Relaxed structures: F-43m AlSb(110) on Pnma CaTiO3(100)

3 cells of AlSb(110) on 2 of CaTiO3(100), with [1-1-2] along [010]; the film is strained by +0.9% and +0.4% in the plane and −0.4% along its normal. The learned potential PET-MAD placed the film on the substrate, for up to three pairs of terminations. DFT then relaxed up to 6 Å on each side of the interface, with the rest of the substrate held and the rest of the film rigid, and the same atoms of each slab alone.

The interface (33 Al, 28 Ca, 84 O, 33 Sb and 28 Ti atoms), relaxed in r2SCAN+rVV10:
206
Lattice="0 7.62 0 -10.725 0 0 0 0 56" pbc="T T F"
O -7.066 0.098 7.014
O -1.703 0.098 7.014
O -7.066 3.716 7.01
O -1.704 3.716 7.01
O -10.36 1.906 7.666
O -4.997 1.906 7.666
Ca -8.032 5.717 7.769
Ca -2.67 5.717 7.769
O -5.432 5.716 7.891
O -0.069 5.716 7.891
Ti -5.592 0.077 7.963
Ti -0.229 0.077 7.963
Ti -5.592 3.736 7.961
Ti -0.23 3.736 7.961
Ca -8.136 1.908 8.086
Ca -2.773 1.908 8.086
O -9.077 4.031 9.032
O -3.715 4.031 9.032
O -9.077 7.401 9.032
O -3.715 7.401 9.032
O -6.397 0.264 9.585
O -1.035 0.264 9.585
O -6.396 3.547 9.585
O -1.033 3.547 9.585
Ca -10.694 5.715 10.418
Ca -5.332 5.715 10.418
O -8.434 1.906 10.56
O -3.071 1.906 10.56
Ti -8.12 3.816 10.622
Ti -2.758 3.816 10.622
Ti -8.121 7.617 10.622
Ti -2.758 7.617 10.622
O -7.649 5.715 10.718
O -2.286 5.715 10.718
Ca -5.449 1.905 10.945
Ca -0.086 1.905 10.945
O -9.606 4.124 11.788
O -4.244 4.124 11.788
O -9.606 7.306 11.789
O -4.244 7.306 11.789
O -6.922 0.304 12.233
O -1.559 0.304 12.233
O -6.922 3.506 12.233
O -1.559 3.506 12.233
Ca -8.088 5.715 13.151
Ca -2.725 5.715 13.151
O -10.317 1.905 13.276
O -4.954 1.905 13.276
Ti -5.363 0 13.375
Ti 0 0 13.375
Ti -5.363 3.81 13.375
Ti 0 3.81 13.375
O -5.771 5.715 13.475
O -0.408 5.715 13.475
Ca -8 1.905 13.6
Ca -2.637 1.905 13.6
O -9.166 4.114 14.518
O -3.803 4.114 14.518
O -9.166 7.316 14.518
O -3.803 7.316 14.518
O -6.485 0.304 14.955
O -1.122 0.304 14.955
O -6.485 3.506 14.955
O -1.122 3.506 14.955
Ca -10.681 5.715 15.873
Ca -5.319 5.715 15.873
O -8.452 1.905 15.998
O -3.089 1.905 15.998
Ti -8.044 0 16.098
Ti -2.681 0 16.098
Ti -8.044 3.81 16.098
Ti -2.681 3.81 16.098
O -7.636 5.715 16.197
O -2.273 5.715 16.197
Ca -5.406 1.905 16.322
Ca -0.044 1.905 16.322
O -9.603 4.114 17.24
O -4.24 4.114 17.24
O -9.603 7.316 17.24
O -4.24 7.316 17.24
O -6.922 0.304 17.677
O -1.559 0.304 17.677
O -6.922 3.506 17.677
O -1.559 3.506 17.677
Ca -8.088 5.715 18.595
Ca -2.725 5.715 18.595
O -10.317 1.905 18.72
O -4.954 1.905 18.72
Ti -5.363 0 18.819
Ti 0 0 18.819
Ti -5.363 3.81 18.819
Ti 0 3.81 18.819
O -5.771 5.715 18.919
O -0.408 5.715 18.919
Ca -8 1.905 19.044
Ca -2.637 1.905 19.044
O -9.164 4.098 20.015
O -3.781 4.12 19.972
O -9.138 7.336 19.961
O -3.807 7.309 20.055
O -6.464 0.295 20.421
O -1.092 0.281 20.479
O -6.459 3.514 20.455
O -1.098 3.515 20.455
Ca -5.32 5.772 21.24
Ca -10.664 5.678 21.312
O -8.393 1.897 21.533
O -3.07 1.904 21.461
Ti -8.028 3.821 21.525
Ti -2.673 3.818 21.472
Ti -8.023 7.596 21.462
O -7.65 5.718 21.62
Ti -2.626 7.619 21.576
Ca -5.354 1.882 21.685
Ca -0.002 1.891 21.728
O -2.23 5.704 21.71
O -4.309 4.242 22.645
O -9.639 7.361 22.65
O -9.594 4.006 22.798
O -4.208 7.256 22.858
O -6.914 0.237 23.169
O -1.734 3.462 23.225
O -7.025 3.654 23.278
O -1.656 0.255 23.353
Ca -8.056 5.708 23.931
O -5.062 2.027 24.009
Ca -8.2 1.833 24.053
Ti -5.311 3.885 24.091
Ca -2.669 5.699 24.055
O -10.445 1.856 24.184
Ti -0.234 3.739 24.187
O -0.333 5.648 24.221
Ti -10.679 7.521 24.187
Ti -5.372 7.571 24.215
O -5.839 5.784 24.523
Ca -2.748 1.936 24.783
O -8.958 7.289 25.235
O -3.893 4.117 25.369
O -4.469 0.391 25.844
O -1.022 3.548 25.855
Al -9.038 7.469 26.979
Sb -7.649 2.142 27.098
Sb -0.979 7.088 27.065
Al -5.092 1.337 27.199
Al -1.333 4.408 27.339
Sb -3.979 3.886 27.422
Sb -7.885 5.838 29.032
Al -5.219 5.581 29.211
Al -8.531 3.247 29.322
Al -1.542 0.598 29.361
Sb -0.467 3.067 29.418
Sb -4.193 0.401 29.469
Sb -4.202 4.328 31.385
Al -8.615 6.929 31.388
Al -5.115 1.817 31.499
Sb -7.751 1.859 31.453
Al -1.5 4.391 31.467
Sb -0.573 6.903 31.458
Sb -4.176 0.55 33.608
Al -1.496 0.558 33.608
Al -8.646 3.098 33.608
Sb -0.601 3.09 33.608
Sb -7.751 5.63 33.608
Al -5.071 5.638 33.608
Sb -7.751 1.82 35.78
Al -5.071 1.828 35.78
Sb -4.176 4.36 35.78
Al -1.496 4.368 35.78
Al -8.646 6.908 35.78
Sb -0.601 6.9 35.78
Sb -4.176 0.55 37.952
Al -1.496 0.558 37.952
Al -8.646 3.098 37.952
Sb -0.601 3.09 37.952
Sb -7.751 5.63 37.952
Al -5.071 5.638 37.952
Sb -7.751 1.82 40.124
Al -5.071 1.828 40.123
Sb -4.176 4.36 40.124
Al -1.496 4.368 40.123
Al -8.646 6.908 40.123
Sb -0.601 6.9 40.124
Sb -4.176 0.55 42.296
Al -1.496 0.558 42.295
Al -8.646 3.098 42.295
Sb -0.601 3.09 42.296
Sb -7.751 5.63 42.296
Al -5.071 5.638 42.295
Al -5.081 1.844 44.448
Al -1.506 4.384 44.448
Al -8.656 6.924 44.448
Sb -7.768 1.842 44.487
Sb -4.193 4.382 44.487
Sb -0.618 6.922 44.487
Sb -4.166 0.533 46.603
Sb -0.591 3.073 46.603
Sb -7.741 5.612 46.603
Al -1.483 0.539 46.728
Al -8.633 3.079 46.728
Al -5.058 5.619 46.728
Al -5.341 2.224 48.245
Al -1.766 4.764 48.245
Al -8.916 7.304 48.245
Sb -7.854 1.975 49.037
Sb -4.279 4.514 49.037
Sb -0.704 7.054 49.037

The strained slab of F-43m AlSb(110) alone (33 Al and 33 Sb atoms), relaxed in r2SCAN+rVV10:
66
Lattice="0 7.62 0 -10.725 0 0 0 0 35.84" pbc="T T F"
Sb -7.846 1.919 6.841
Sb -4.272 4.459 6.839
Sb -0.696 6.999 6.839
Al -5.338 2.171 7.634
Al -1.762 4.712 7.634
Al -8.912 7.253 7.634
Al -1.462 0.494 9.148
Al -8.612 3.035 9.15
Al -5.038 5.574 9.148
Sb -4.144 0.485 9.272
Sb -0.57 3.026 9.272
Sb -7.72 5.567 9.272
Sb -7.745 1.794 11.386
Al -5.063 1.801 11.423
Sb -4.171 4.334 11.385
Al -1.488 4.341 11.423
Al -8.639 6.881 11.424
Sb -0.596 6.874 11.386
Sb -4.16 0.505 13.573
Al -1.48 0.513 13.572
Sb -0.585 3.045 13.573
Al -8.63 3.054 13.572
Sb -7.735 5.585 13.573
Al -5.055 5.593 13.572
Sb -7.735 1.775 15.744
Al -5.055 1.784 15.744
Sb -4.16 4.315 15.744
Al -1.48 4.323 15.744
Al -8.63 6.863 15.744
Sb -0.585 6.855 15.744
Sb -4.16 0.505 17.916
Al -1.48 0.513 17.916
Sb -0.585 3.045 17.916
Al -8.63 3.054 17.916
Sb -7.735 5.585 17.916
Al -5.055 5.593 17.916
Sb -7.735 1.775 20.088
Al -5.055 1.784 20.087
Sb -4.16 4.315 20.088
Al -1.48 4.323 20.087
Al -8.63 6.863 20.087
Sb -0.585 6.855 20.088
Sb -4.16 0.505 22.26
Al -1.48 0.513 22.259
Sb -0.585 3.045 22.26
Al -8.63 3.054 22.259
Sb -7.735 5.585 22.26
Al -5.055 5.593 22.259
Al -5.065 1.799 24.412
Al -1.49 4.339 24.412
Al -8.64 6.879 24.412
Sb -7.752 1.798 24.451
Sb -4.177 4.338 24.451
Sb -0.602 6.878 24.451
Sb -4.15 0.488 26.567
Sb -0.575 3.028 26.567
Sb -7.725 5.568 26.567
Al -1.467 0.494 26.692
Al -8.617 3.034 26.692
Al -5.042 5.574 26.692
Al -5.325 2.179 28.209
Al -1.75 4.72 28.209
Al -8.9 7.259 28.209
Sb -7.838 1.93 29.001
Sb -4.263 4.47 29.001
Sb -0.688 7.01 29.001
